Relaxed structures from a DFT study of an adatom of Pt on free-standing monolayer h-BN

They can include metastable forms and reference structures, such as a clean host or a free molecule. Learned potentials proposed many of the starting structures, and made any amorphous part.

A slab (B81N81Pt, charge -2), relaxed in r2SCAN+rVV10:
163
Lattice="22.4948 0 0 -11.2474 19.4811 0 0 0 16" pbc="T T F"
N 9.998 18.759 6.875
N -2.499 5.778 7.15
B -3.747 6.494 7.147
B -1.249 6.494 7.142
B 1.248 6.494 7.148
N -3.749 7.94 7.132
N -1.249 7.941 7.128
N 1.25 7.94 7.133
N 3.749 7.938 7.143
N 16.247 7.938 7.142
B -4.997 8.659 7.133
B -2.498 8.659 7.125
B 0 8.659 7.125
B 2.498 8.659 7.134
B 4.997 8.659 7.147
B 14.999 8.659 7.146
N -4.998 10.102 7.126
N -2.499 10.103 7.116
N 0 10.103 7.116
N 2.499 10.102 7.127
N 4.998 10.101 7.143
N 14.998 10.101 7.142
B -6.247 10.824 7.133
B -3.748 10.823 7.119
B -1.249 10.823 7.113
B 1.249 10.823 7.119
B 3.748 10.824 7.134
N -6.246 12.264 7.133
N -3.747 12.265 7.116
N -1.249 12.266 7.11
N 1.249 12.265 7.116
N 3.747 12.264 7.133
B -7.497 12.989 7.147
B -4.997 12.987 7.125
B -2.499 12.987 7.113
B 0 12.987 7.113
B 2.499 12.987 7.125
B 4.998 12.989 7.148
N -4.995 14.428 7.128
N -2.498 14.429 7.116
N -0.001 14.429 7.116
N 2.496 14.428 7.128
B -6.248 15.151 7.143
B -3.748 15.151 7.125
B -1.249 15.151 7.119
B 1.25 15.151 7.125
B 3.749 15.151 7.143
N -3.746 16.593 7.133
N -1.249 16.594 7.126
N 1.247 16.593 7.133
B -4.999 17.314 7.148
B -2.499 17.315 7.134
B 0.001 17.315 7.134
B 2.501 17.314 7.147
N -2.498 18.758 7.143
N 0 18.758 7.142
B -1.249 19.479 7.146
N 2.5 1.443 7.222
N 4.999 1.442 7.185
N 7.499 1.442 7.161
N 9.998 1.442 7.153
N 12.497 1.442 7.16
N 14.997 1.442 7.183
N 17.496 1.443 7.221
N 0 1.457 7.233
N 19.996 1.457 7.231
B -1.249 2.162 7.214
B 1.236 2.157 7.22
B 3.738 2.158 7.2
B 6.243 2.161 7.173
B 8.747 2.162 7.158
B 11.25 2.162 7.158
B 13.753 2.161 7.171
B 16.258 2.158 7.198
B 18.761 2.157 7.218
N -1.249 3.619 7.173
N 1.25 3.613 7.187
N 3.749 3.608 7.185
N 6.248 3.607 7.171
N 8.748 3.607 7.16
N 11.248 3.607 7.16
N 13.748 3.607 7.169
N 16.247 3.608 7.183
N 18.746 3.613 7.185
B -2.497 4.328 7.171
B -0.002 4.328 7.172
B 2.493 4.326 7.178
B 4.993 4.326 7.173
B 7.495 4.327 7.164
B 9.998 4.328 7.16
B 12.501 4.327 7.163
B 15.003 4.326 7.171
B 17.503 4.326 7.177
N 0.001 5.779 7.151
N 2.499 5.775 7.158
N 4.999 5.772 7.161
N 7.498 5.772 7.161
N 9.998 5.772 7.16
N 12.498 5.772 7.16
N 14.997 5.772 7.159
N 17.497 5.775 7.156
B 3.746 6.493 7.155
B 6.246 6.493 7.159
B 8.747 6.494 7.161
B 11.249 6.494 7.16
B 13.75 6.493 7.157
B 16.25 6.493 7.153
N 6.248 7.937 7.154
N 8.748 7.937 7.161
N 11.248 7.937 7.16
N 13.748 7.937 7.152
B 7.498 8.661 7.159
B 9.998 8.662 7.164
B 12.498 8.661 7.158
N 7.498 10.101 7.161
N 9.998 10.102 7.17
N 12.498 10.101 7.16
B 6.248 10.826 7.155
B 8.748 10.829 7.173
B 11.248 10.829 7.172
B 13.748 10.826 7.154
N 6.246 12.264 7.158
N 8.747 12.266 7.184
N 11.249 12.266 7.184
N 13.75 12.264 7.157
B 7.498 12.994 7.178
B 9.998 13 7.199
B 12.498 12.994 7.178
N -7.492 14.427 7.151
N 4.994 14.427 7.151
N 7.493 14.427 7.187
N 9.998 14.43 7.222
N 12.503 14.427 7.187
B -8.747 15.154 7.172
B 6.249 15.154 7.172
B 8.747 15.168 7.22
B 11.249 15.168 7.22
N -8.738 16.589 7.174
N -6.243 16.592 7.151
N 3.744 16.592 7.15
N 6.239 16.589 7.173
N 8.736 16.588 7.233
N 11.26 16.588 7.232
B -9.999 17.317 7.215
B -7.5 17.315 7.172
B 5.001 17.315 7.171
B 7.5 17.317 7.214
N -9.985 18.752 7.234
N -7.493 18.756 7.187
N -4.996 18.758 7.158
N 2.497 18.758 7.157
N 4.994 18.756 7.186
N 7.486 18.752 7.232
B -8.761 19.472 7.221
B -6.254 19.477 7.179
B -3.751 19.478 7.155
B 1.252 19.478 7.154
B 3.755 19.477 7.177
B 6.262 19.472 7.219
B 9.998 17.352 7.331
B 8.78 19.463 7.33
B 11.217 19.463 7.334
Pt 10 18.761 9.125

A slab (B81N81Pt, charge -2), relaxed in r2SCAN+rVV10:
163
Lattice="22.4948 0 0 -11.2474 19.4811 0 0 0 16" pbc="T T F"
N 9.997 18.76 6.876
N 10 1.441 7.149
N -3.746 7.939 7.135
N -1.247 7.939 7.135
N 1.252 7.939 7.142
N 13.75 7.936 7.149
N 16.25 7.936 7.141
B -4.995 8.657 7.132
B -2.496 8.658 7.129
B 0.002 8.658 7.132
B 2.501 8.657 7.143
B 15.001 8.658 7.142
N -4.995 10.1 7.122
N -2.496 10.101 7.117
N 0.002 10.101 7.122
N 2.501 10.101 7.135
N 15.001 10.1 7.134
B -6.245 10.822 7.125
B -3.746 10.822 7.116
B -1.247 10.822 7.116
B 1.252 10.822 7.126
B 3.75 10.822 7.143
B 13.75 10.825 7.144
N -6.243 12.263 7.12
N -3.745 12.264 7.11
N -1.247 12.264 7.111
N 1.251 12.264 7.122
N 3.749 12.263 7.141
N 13.752 12.263 7.142
B -7.494 12.988 7.131
B -4.995 12.986 7.114
B -2.496 12.986 7.109
B 0.002 12.986 7.116
B 2.501 12.986 7.132
N -7.49 14.425 7.129
N -4.992 14.427 7.113
N -2.495 14.428 7.11
N 0.001 14.428 7.117
N 2.498 14.427 7.134
B -3.746 15.149 7.114
B -1.247 15.149 7.116
B 1.252 15.15 7.129
B -8.745 15.153 7.148
B -6.245 15.15 7.123
N -8.736 16.588 7.147
N -6.24 16.59 7.129
N -3.744 16.592 7.12
N -1.247 16.592 7.122
N 1.25 16.592 7.135
B -7.498 17.314 7.148
B -4.997 17.313 7.131
B -2.497 17.313 7.125
B 0.003 17.313 7.132
N -4.994 18.756 7.143
N -2.496 18.757 7.135
N 0.002 18.757 7.141
B -3.749 19.477 7.144
B -1.247 19.478 7.142
N 2.502 1.442 7.212
N 5.002 1.44 7.174
N 7.501 1.441 7.154
N 12.5 1.441 7.161
N 14.999 1.44 7.189
N 17.498 1.442 7.235
N 0.003 1.456 7.232
N 19.998 1.456 7.248
B -1.247 2.161 7.225
B 1.238 2.156 7.218
B 3.74 2.157 7.193
B 6.245 2.159 7.166
B 8.749 2.161 7.154
B 11.252 2.161 7.157
B 13.755 2.16 7.174
B 16.26 2.157 7.207
B 18.762 2.156 7.234
N -1.247 3.617 7.185
N 1.252 3.612 7.192
N 3.751 3.607 7.185
N 6.251 3.606 7.169
N 8.75 3.606 7.159
N 11.25 3.606 7.159
N 13.75 3.606 7.171
N 16.25 3.607 7.189
N 18.748 3.612 7.199
B -2.495 4.327 7.183
B 0 4.327 7.181
B 2.496 4.325 7.183
B 4.995 4.324 7.174
B 7.498 4.326 7.164
B 10 4.326 7.16
B 12.503 4.326 7.163
B 15.005 4.324 7.174
B 17.505 4.325 7.185
N -2.497 5.777 7.159
N 0.003 5.777 7.16
N 2.502 5.774 7.165
N 5.001 5.771 7.166
N 7.5 5.771 7.163
N 10 5.771 7.16
N 12.5 5.771 7.159
N 15 5.771 7.161
N 17.499 5.774 7.162
B -3.744 6.492 7.153
B -1.247 6.493 7.151
B 1.25 6.492 7.156
B 3.748 6.491 7.162
B 6.248 6.492 7.163
B 8.75 6.493 7.163
B 11.251 6.493 7.16
B 13.752 6.492 7.157
B 16.252 6.491 7.155
N 3.751 7.937 7.151
N 6.251 7.936 7.16
N 8.75 7.936 7.163
N 11.25 7.936 7.159
B 5 8.658 7.154
B 7.5 8.659 7.163
B 10 8.66 7.164
B 12.501 8.659 7.154
N 5 10.1 7.151
N 7.5 10.1 7.166
N 10 10.101 7.169
N 12.501 10.1 7.153
B 6.25 10.825 7.161
B 8.75 10.828 7.174
B 11.25 10.828 7.166
N 6.248 12.263 7.165
N 8.75 12.265 7.184
N 11.251 12.265 7.174
B 5 12.988 7.156
B 7.5 12.993 7.182
B 10 12.999 7.193
B 12.5 12.993 7.162
N 4.996 14.425 7.16
N 7.495 14.426 7.192
N 10 14.429 7.212
N 12.505 14.426 7.165
B 3.751 15.15 7.151
B 6.251 15.153 7.181
B 8.75 15.167 7.218
B 11.251 15.167 7.202
N 3.746 16.59 7.16
N 6.241 16.588 7.186
N 8.738 16.586 7.233
N 11.262 16.586 7.213
B -9.997 17.316 7.192
B 2.503 17.313 7.153
B 5.003 17.314 7.184
B 7.502 17.316 7.226
N -9.983 18.751 7.213
N -7.49 18.755 7.166
N 2.5 18.756 7.162
N 4.996 18.755 7.199
N 7.488 18.751 7.249
B -8.759 19.471 7.202
B -6.252 19.476 7.162
B 1.255 19.477 7.155
B 3.758 19.475 7.185
B 6.264 19.471 7.235
B 10.001 17.351 7.324
B 8.782 19.462 7.346
B 11.22 19.461 7.324
Pt 10.016 18.749 9.124

A slab (B81N81Pt, charge -2), relaxed in r2SCAN+rVV10:
163
Lattice="22.4948 0 0 -11.2474 19.4811 0 0 0 16" pbc="T T F"
N 7.498 1.442 6.644
N 9.998 1.442 6.61
N 12.498 1.442 6.61
N 14.997 1.442 6.643
B 8.743 2.161 6.627
B 11.248 2.162 6.61
B 13.752 2.161 6.626
N 8.747 3.607 6.624
N 11.248 3.607 6.611
N 13.748 3.607 6.623
B 7.492 4.325 6.637
B 9.996 4.327 6.615
B 12.5 4.327 6.614
B 15.003 4.325 6.636
N 4.998 5.772 6.641
N 7.497 5.772 6.623
N 9.998 5.772 6.611
N 12.498 5.772 6.61
N 14.998 5.772 6.621
N 17.498 5.772 6.639
B -3.743 6.491 6.633
B -1.247 6.491 6.638
B 1.248 6.491 6.639
B 3.744 6.491 6.634
B 6.243 6.491 6.624
B 8.745 6.493 6.614
B 11.248 6.494 6.609
B 13.75 6.493 6.612
B 16.252 6.491 6.622
N -3.748 7.938 6.604
N -1.249 7.94 6.603
N 1.25 7.94 6.603
N 3.749 7.938 6.605
N 6.248 7.937 6.607
N 8.748 7.937 6.608
N 11.248 7.937 6.608
N 13.748 7.937 6.607
N 16.248 7.937 6.605
B -4.995 8.658 6.599
B -2.497 8.658 6.594
B 0 8.658 6.592
B 2.498 8.658 6.595
B 4.996 8.658 6.6
B 7.496 8.66 6.607
B 9.997 8.661 6.612
B 12.498 8.661 6.611
B 14.999 8.66 6.605
N -4.998 10.102 6.587
N -2.499 10.103 6.575
N 0 10.103 6.571
N 2.499 10.103 6.576
N 4.998 10.102 6.589
N 7.498 10.102 6.605
N 9.998 10.102 6.619
N 12.498 10.102 6.619
N 14.998 10.102 6.604
B -6.247 10.826 6.598
B -3.747 10.824 6.579
B -1.249 10.823 6.568
B 1.249 10.823 6.569
B 3.748 10.824 6.58
B 6.247 10.826 6.6
B 8.748 10.829 6.621
B 11.248 10.831 6.632
B 13.748 10.829 6.62
N -6.247 12.266 6.604
N -3.747 12.266 6.576
N -1.249 12.266 6.561
N 1.25 12.266 6.561
N 3.748 12.266 6.577
N 6.247 12.266 6.605
N 8.747 12.267 6.638
N 13.748 12.267 6.637
B -7.498 12.994 6.632
B -4.998 12.99 6.595
B -2.499 12.988 6.569
B 0 12.987 6.561
B 2.499 12.988 6.57
B 4.999 12.99 6.596
B 7.499 12.994 6.633
N -4.996 14.429 6.605
N -2.498 14.43 6.573
N 0 14.43 6.562
N 2.498 14.43 6.574
N 4.996 14.429 6.606
B -6.25 15.156 6.641
B -3.749 15.152 6.595
B -1.25 15.151 6.571
B 1.25 15.151 6.571
B 3.75 15.152 6.596
B 6.25 15.156 6.641
N -3.746 16.593 6.608
N -1.249 16.594 6.58
N 1.249 16.594 6.58
N 3.747 16.593 6.607
B -5.002 17.316 6.643
B -2.501 17.315 6.599
B 0 17.315 6.584
B 2.501 17.315 6.599
B 5.003 17.316 6.643
N -2.498 18.758 6.61
N 0 18.758 6.593
N 2.499 18.758 6.609
B -3.754 19.478 6.638
B -1.251 19.479 6.605
B 1.252 19.479 6.604
B 3.755 19.478 6.638
N 4.999 1.442 6.715
N 17.496 1.442 6.714
B 6.238 2.159 6.676
B 16.257 2.159 6.675
N -1.249 3.614 6.732
N 1.25 3.614 6.732
N 3.748 3.608 6.713
N 6.247 3.607 6.663
N 16.248 3.607 6.662
N 18.747 3.608 6.712
B -2.49 4.322 6.702
B 0 4.322 6.713
B 2.49 4.322 6.703
B 4.989 4.323 6.674
B 17.507 4.323 6.673
N -2.498 5.775 6.652
N 0 5.777 6.657
N 2.499 5.775 6.653
N 11.248 12.267 6.657
B 9.998 13 6.669
B 12.497 13 6.669
N -7.495 14.43 6.653
N 7.496 14.43 6.653
N 9.997 14.431 6.709
N 12.499 14.431 6.709
B -8.749 15.164 6.701
B 8.75 15.164 6.701
N -8.742 16.592 6.734
N -6.244 16.593 6.661
N 6.244 16.593 6.662
N 8.743 16.592 6.733
B -7.504 17.32 6.717
B 7.504 17.32 6.717
N -7.493 18.757 6.736
N -4.996 18.757 6.658
N 4.997 18.758 6.657
N 7.493 18.757 6.736
B -6.259 19.477 6.706
B 6.259 19.477 6.706
N 2.501 1.444 6.832
N 19.995 1.444 6.831
B -1.229 2.153 6.837
B 1.229 2.153 6.837
B 3.731 2.154 6.76
B 18.764 2.154 6.76
B 11.248 15.174 6.755
N 11.248 16.594 6.828
B -9.998 17.34 6.839
B 9.998 17.34 6.838
B -8.768 19.469 6.841
B 8.768 19.47 6.84
N 0 1.46 6.906
N -9.983 18.751 6.912
N 9.983 18.751 6.911
B -0.001 0.002 7.377
Pt 11.248 19.467 9.439

A slab (B81N81Pt, charge -2), relaxed in HSE06:
163
Lattice="22.4557 0 0 -11.2278 19.4472 0 0 0 16" pbc="T T F"
B -1.247 10.804 6.948
N -1.247 12.244 6.945
B -2.495 12.964 6.948
N 9.98 18.726 6.915
B 7.484 -0.002 6.99
B 9.981 -0.001 6.98
B 12.477 -0.002 6.997
N 4.991 1.44 7.031
N 7.486 1.44 6.993
N 9.981 1.44 6.984
N 12.475 1.44 7
N 14.97 1.44 7.042
B 6.234 2.158 7.009
B 8.732 2.159 6.988
B 11.229 2.159 6.991
B 13.727 2.158 7.018
N 3.743 3.602 7.031
N 6.238 3.601 7.003
N 8.733 3.601 6.987
N 11.228 3.601 6.99
N 13.723 3.601 7.01
N 16.218 3.602 7.04
B -2.493 4.321 7.042
B -0.001 4.321 7.039
B 2.491 4.32 7.029
B 4.986 4.319 7.009
B 7.483 4.32 6.992
B 9.981 4.321 6.988
B 12.478 4.32 6.997
B 14.975 4.319 7.017
B 17.47 4.32 7.037
N -2.495 5.768 7.006
N 0 5.768 7.004
N 2.495 5.765 7.001
N 4.99 5.763 6.994
N 7.485 5.762 6.988
N 9.981 5.762 6.987
N 12.476 5.762 6.991
N 14.971 5.763 6.999
N 17.466 5.765 7.006
B -3.741 6.482 6.996
B -1.247 6.483 6.993
B 1.246 6.482 6.992
B 3.741 6.482 6.991
B 6.236 6.482 6.989
B 8.732 6.483 6.988
B 11.229 6.483 6.99
B 13.725 6.482 6.992
B 16.22 6.482 6.995
N -3.742 7.925 6.973
N -1.247 7.926 6.969
N 1.248 7.925 6.971
N 3.742 7.924 6.977
N 6.238 7.923 6.985
N 8.733 7.923 6.991
N 11.228 7.923 6.992
N 13.724 7.923 6.987
N 16.219 7.924 6.98
B -4.989 8.643 6.971
B -2.494 8.644 6.964
B 0 8.644 6.964
B 2.494 8.643 6.97
B 4.989 8.644 6.981
B 7.485 8.645 6.993
B 9.981 8.646 6.998
B 12.476 8.645 6.993
B 14.972 8.644 6.982
N -4.989 10.084 6.962
N -2.494 10.085 6.951
N 0 10.085 6.951
N 2.494 10.084 6.963
N 4.989 10.083 6.982
N 7.485 10.084 7.002
N 9.981 10.084 7.012
N 12.476 10.084 7.001
N 14.972 10.083 6.98
B -6.237 10.804 6.972
B -3.742 10.804 6.954
B 1.247 10.804 6.956
B 3.742 10.804 6.974
B 6.237 10.806 6.999
B 8.733 10.809 7.02
B 11.228 10.809 7.019
B 13.724 10.806 6.997
N -6.235 12.243 6.974
N -3.741 12.244 6.952
N 1.247 12.244 6.954
N 3.741 12.243 6.979
N 6.235 12.243 7.013
N 8.732 12.244 7.045
N 11.229 12.244 7.043
N 13.726 12.243 7.008
B -7.484 12.966 6.997
B -4.989 12.965 6.965
B 0 12.964 6.95
B 2.495 12.965 6.97
B 4.99 12.966 7.003
B 7.485 12.969 7.044
B 12.476 12.969 7.039
N -7.48 14.402 7.008
N -4.987 14.403 6.97
N -2.494 14.404 6.951
N -0.001 14.404 6.954
N 2.492 14.403 6.977
N 4.986 14.402 7.017
B -8.732 15.127 7.045
B -6.237 15.125 6.994
B -3.742 15.125 6.964
B -1.247 15.125 6.955
B 1.248 15.125 6.969
B 3.742 15.125 7.003
N -6.232 16.563 7.005
N -3.74 16.564 6.971
N -1.247 16.565 6.962
N 1.246 16.564 6.978
N 3.738 16.563 7.016
B -7.486 17.285 7.04
B -4.99 17.285 6.993
B -2.495 17.285 6.97
B 0 17.285 6.973
B 2.496 17.285 7.002
N -4.987 18.725 7.001
N -2.494 18.726 6.976
N 0 18.726 6.98
N 2.493 18.725 7.011
B -6.241 19.444 7.03
B 3.746 19.444 7.041
N 2.497 1.441 7.093
N 17.464 1.441 7.104
N 0.002 1.456 7.137
N 19.959 1.456 7.143
B -1.247 2.161 7.116
B 1.239 2.158 7.1
B 3.735 2.156 7.053
B 16.226 2.156 7.064
B 18.722 2.158 7.109
N -1.247 3.611 7.055
N 1.249 3.607 7.053
N 18.713 3.607 7.06
B 9.981 12.974 7.068
N 7.48 14.401 7.07
N 9.981 14.403 7.108
N 12.481 14.401 7.063
B 6.237 15.127 7.054
B 8.731 15.135 7.117
B 11.23 15.135 7.112
N -8.724 16.561 7.057
N 6.23 16.561 7.069
N 11.24 16.557 7.146
B -9.98 17.286 7.118
B 4.991 17.285 7.053
B 7.485 17.286 7.129
N -9.966 18.721 7.138
N -7.479 18.724 7.054
N 4.985 18.724 7.067
N 7.471 18.721 7.15
B -8.74 19.441 7.101
B 6.245 19.441 7.114
N 8.721 16.557 7.153
B 8.745 19.441 7.25
B 11.217 19.441 7.243
B 9.981 17.3 7.254
Pt 9.985 18.728 9.085

A slab (B81N81Pt, charge +1, net moment 1 μB), relaxed in HSE06:
163
Lattice="22.4557 0 0 -11.2278 19.4472 0 0 0 16" pbc="T T F"
B 4.999 0.003 0.049
B 7.489 0.002 0.022
B 9.98 0.002 0.013
B 12.472 0.002 0.021
B 14.962 0.003 0.047
N 4.993 1.442 0.045
N 7.487 1.441 0.019
N 9.98 1.441 0.011
N 12.474 1.441 0.018
N 14.968 1.442 0.044
B 6.244 2.164 0.027
B 8.735 2.163 0.012
B 11.226 2.163 0.012
B 13.717 2.164 0.026
N 3.745 3.603 0.045
N 6.239 3.602 0.021
N 8.733 3.602 0.009
N 11.227 3.602 0.009
N 13.722 3.602 0.021
N 16.216 3.603 0.045
B 4.996 4.325 0.026
B 7.488 4.323 0.011
B 9.98 4.323 0.006
B 12.473 4.323 0.011
B 14.965 4.325 0.027
N -2.495 5.761 0.05
N 0.001 5.761 0.049
N 2.497 5.763 0.034
N 4.992 5.763 0.018
N 7.486 5.762 0.007
N 9.98 5.762 0.004
N 12.475 5.762 0.008
N 14.969 5.763 0.019
N 17.464 5.763 0.035
B -3.745 6.485 0.035
B -1.247 6.485 0.042
B 1.251 6.485 0.034
B 3.746 6.485 0.021
B 6.24 6.483 0.009
B 8.734 6.482 0.003
B 11.227 6.482 0.004
B 13.721 6.483 0.01
B 16.215 6.485 0.022
N -3.743 7.922 0.024
N -1.247 7.921 0.027
N 1.248 7.922 0.023
N 3.744 7.923 0.014
N 6.239 7.923 0.007
N 8.733 7.922 0.004
N 11.228 7.922 0.004
N 13.722 7.923 0.008
N 16.217 7.923 0.016
B -4.991 8.644 0.017
B -2.496 8.644 0.022
B 0.001 8.644 0.021
B 2.497 8.644 0.015
B 4.992 8.642 0.009
B 7.486 8.641 0.006
B 9.98 8.64 0.006
B 12.475 8.641 0.007
B 14.969 8.642 0.011
N -4.99 10.083 0.015
N -2.495 10.083 0.016
N 0 10.083 0.015
N 2.496 10.083 0.012
N 4.991 10.083 0.01
N 7.486 10.082 0.011
N 9.981 10.082 0.013
N 12.475 10.082 0.013
N 14.97 10.083 0.013
B -6.238 10.803 0.015
B -3.743 10.804 0.014
B -1.247 10.804 0.014
B 1.248 10.804 0.013
B 3.743 10.803 0.012
B 6.238 10.8 0.014
B 8.733 10.797 0.018
B 11.228 10.797 0.019
B 13.723 10.8 0.017
N -6.238 12.244 0.02
N -3.743 12.245 0.015
N -1.247 12.245 0.012
N 1.248 12.245 0.013
N 3.744 12.244 0.017
N 6.238 12.243 0.025
N 8.733 12.242 0.036
N 11.228 12.242 0.037
N 13.723 12.243 0.028
B -7.484 12.961 0.029
B -4.989 12.964 0.019
B -2.495 12.965 0.013
B 0 12.965 0.012
B 2.495 12.964 0.016
B 4.989 12.961 0.026
B 7.484 12.955 0.041
B 12.477 12.955 0.043
N -7.487 14.406 0.044
N -4.991 14.406 0.024
N -2.495 14.406 0.014
N 0.001 14.406 0.013
N 2.497 14.406 0.022
N 4.992 14.406 0.04
B -6.235 15.124 0.037
B -3.741 15.126 0.019
B -1.247 15.126 0.013
B 1.247 15.126 0.018
B 3.741 15.124 0.034
N -6.238 16.567 0.045
N -3.743 16.567 0.022
N -1.247 16.567 0.014
N 1.248 16.567 0.02
N 3.744 16.567 0.043
B -4.986 17.287 0.032
B -2.494 17.287 0.016
B -0.001 17.287 0.016
B 2.491 17.287 0.03
N -4.989 18.728 0.033
N -2.495 18.728 0.016
N 0 18.728 0.015
N 2.494 18.728 0.031
B 2.514 0.007 0.109
B 17.447 0.007 0.106
N 2.499 1.442 0.097
N 17.462 1.442 0.095
B -1.247 2.175 0.145
B 1.263 2.174 0.11
B 3.753 2.167 0.06
B 16.207 2.167 0.059
B 18.698 2.174 0.109
N -1.247 3.599 0.097
N 1.251 3.603 0.078
N 18.71 3.603 0.077
B -2.499 4.328 0.074
B 0.005 4.328 0.074
B 2.503 4.328 0.05
B 17.458 4.328 0.05
B 9.981 12.953 0.051
N 7.485 14.402 0.068
N 9.981 14.402 0.089
N 12.476 14.402 0.07
B -8.729 15.119 0.068
B 6.235 15.119 0.065
B 8.729 15.106 0.102
B 11.232 15.106 0.103
N -8.734 16.567 0.093
N 6.24 16.567 0.09
B -9.968 17.279 0.142
B -7.477 17.287 0.07
B 4.983 17.287 0.067
B 7.473 17.279 0.14
N -7.482 18.728 0.075
N 4.987 18.728 0.073
B 0.045 0.026 0.231
B 19.916 0.026 0.23
N 0.004 1.445 0.168
N 19.956 1.445 0.167
N 8.731 16.56 0.163
N 11.23 16.56 0.164
B 9.981 17.235 0.228
N -9.974 18.728 0.167
N 7.479 18.728 0.164
N 9.98 18.727 0.395
Pt 9.976 18.736 2.42

A slab (B81N81Pt, charge +1, net moment 1 μB), relaxed in HSE06:
163
Lattice="22.4557 0 0 -11.2278 19.4472 0 0 0 16" pbc="T T F"
B 2.516 0.009 6.929
B 5.002 0.002 6.893
B 7.492 0 6.883
B 9.983 -0.001 6.892
B 12.475 0 6.917
N 2.5 1.441 6.922
N 4.994 1.44 6.876
N 7.489 1.439 6.874
N 9.983 1.439 6.896
N 12.477 1.439 6.934
B 3.754 2.165 6.893
B 6.245 2.162 6.871
B 8.737 2.161 6.885
B 11.229 2.16 6.92
N 3.746 3.601 6.895
N 6.241 3.6 6.873
N 8.736 3.6 6.891
N 11.23 3.599 6.933
B 2.502 4.323 6.926
B 4.997 4.323 6.882
B 7.49 4.321 6.883
B 9.983 4.32 6.917
N 2.497 5.759 6.921
N 4.993 5.76 6.886
N 7.488 5.76 6.892
N 9.983 5.76 6.93
B 1.25 6.481 6.948
B 3.746 6.481 6.898
B 6.242 6.48 6.888
B 8.736 6.479 6.915
N 1.249 7.919 6.934
N 3.744 7.92 6.895
N 6.24 7.92 6.892
N 8.735 7.92 6.927
B 2.497 8.64 6.907
B 4.992 8.639 6.889
B 7.487 8.638 6.91
N 0.001 10.08 6.936
N 2.496 10.081 6.895
N 4.992 10.081 6.884
N 7.487 10.081 6.915
B 1.248 10.801 6.907
B 3.743 10.8 6.882
B 6.238 10.797 6.894
N -1.247 12.242 6.936
N 1.248 12.242 6.894
N 3.744 12.242 6.872
N 6.239 12.241 6.889
B 0 12.962 6.907
B 2.495 12.961 6.877
B 4.989 12.959 6.871
B 7.483 12.953 6.916
N -2.495 14.403 6.934
N 0.001 14.403 6.897
N 2.496 14.403 6.874
N 4.992 14.403 6.866
N 7.486 14.4 6.903
B -3.74 15.124 6.947
B -1.246 15.123 6.908
B 1.247 15.123 6.885
B 3.74 15.123 6.874
B 6.233 15.12 6.881
N -3.741 16.564 6.922
N -1.246 16.564 6.898
N 1.248 16.564 6.889
N 3.743 16.565 6.894
N 6.236 16.565 6.905
N 8.721 16.556 6.911
B -4.982 17.286 6.925
B -2.491 17.285 6.901
B 0.001 17.285 6.893
B 2.492 17.285 6.9
B 4.982 17.286 6.921
N -7.479 18.726 6.921
N -4.986 18.726 6.895
N -2.492 18.725 6.888
N 0.002 18.725 6.898
N 2.496 18.726 6.923
B 14.966 0 6.96
B 17.454 0.002 7.036
N 14.971 1.439 6.991
B 1.26 2.168 6.98
B 13.721 2.16 6.97
B 16.212 2.162 7.037
N 1.251 3.599 6.971
N 13.724 3.599 6.987
N 16.218 3.599 7.046
B 0.004 4.322 7.012
B 12.476 4.32 6.966
B 14.968 4.321 7.019
N -2.494 5.757 7.047
N 0.002 5.757 6.991
N 12.477 5.76 6.981
N 14.971 5.759 7.026
B -3.743 6.481 7.044
B -1.246 6.481 7.01
B 11.229 6.479 6.963
B 13.723 6.479 7.01
B 16.217 6.48 7.04
N -3.742 7.919 7.028
N -1.247 7.919 6.989
N 11.229 7.92 6.981
N 13.724 7.92 7.023
N 16.219 7.92 7.039
B -4.99 8.64 7.032
B -2.494 8.641 7.002
B 0.001 8.641 6.953
B 9.982 8.637 6.963
B 12.476 8.637 7.014
B 14.971 8.639 7.037
N -4.99 10.081 7.026
N -2.495 10.081 6.985
N 9.982 10.08 6.982
N 12.476 10.08 7.038
N 14.971 10.081 7.048
B -6.236 10.799 7.04
B -3.742 10.801 7.001
B -1.247 10.801 6.952
B 8.734 10.795 6.951
B 11.229 10.793 7.028
N -6.238 12.243 7.042
N -3.743 12.243 6.987
N 8.735 12.241 6.961
B 9.979 12.949 7.029
B -4.988 12.962 7.008
B -2.494 12.962 6.952
N -4.991 14.404 6.989
B -6.232 15.123 7.009
B 8.724 15.108 6.95
N -6.236 16.565 6.97
B -7.47 17.289 6.979
B 7.468 17.283 6.952
N -9.969 18.73 6.984
N 4.991 18.726 6.968
B 0.032 0.02 7.099
N 0.005 1.438 7.069
N 17.465 1.437 7.074
B -1.247 2.166 7.109
B 18.704 2.165 7.108
N -1.245 3.595 7.073
N 18.713 3.598 7.089
B -2.496 4.322 7.073
B 17.462 4.322 7.063
N 17.466 5.759 7.053
B 13.724 10.796 7.057
N 11.228 12.241 7.066
N 13.723 12.242 7.082
B 12.478 12.949 7.102
B -7.482 12.958 7.068
N -7.487 14.405 7.069
N 9.98 14.403 7.064
B -8.725 15.119 7.106
N -8.729 16.567 7.067
B -9.943 17.3 7.099
B 9.936 17.259 7.086
N 7.486 18.723 7.069
B 19.93 0.014 7.179
N 19.961 1.436 7.161
N 12.475 14.402 7.156
B 11.227 15.086 7.177
N 11.228 16.572 7.264
N 9.989 18.719 7.261
Pt 10.657 17.653 9.134
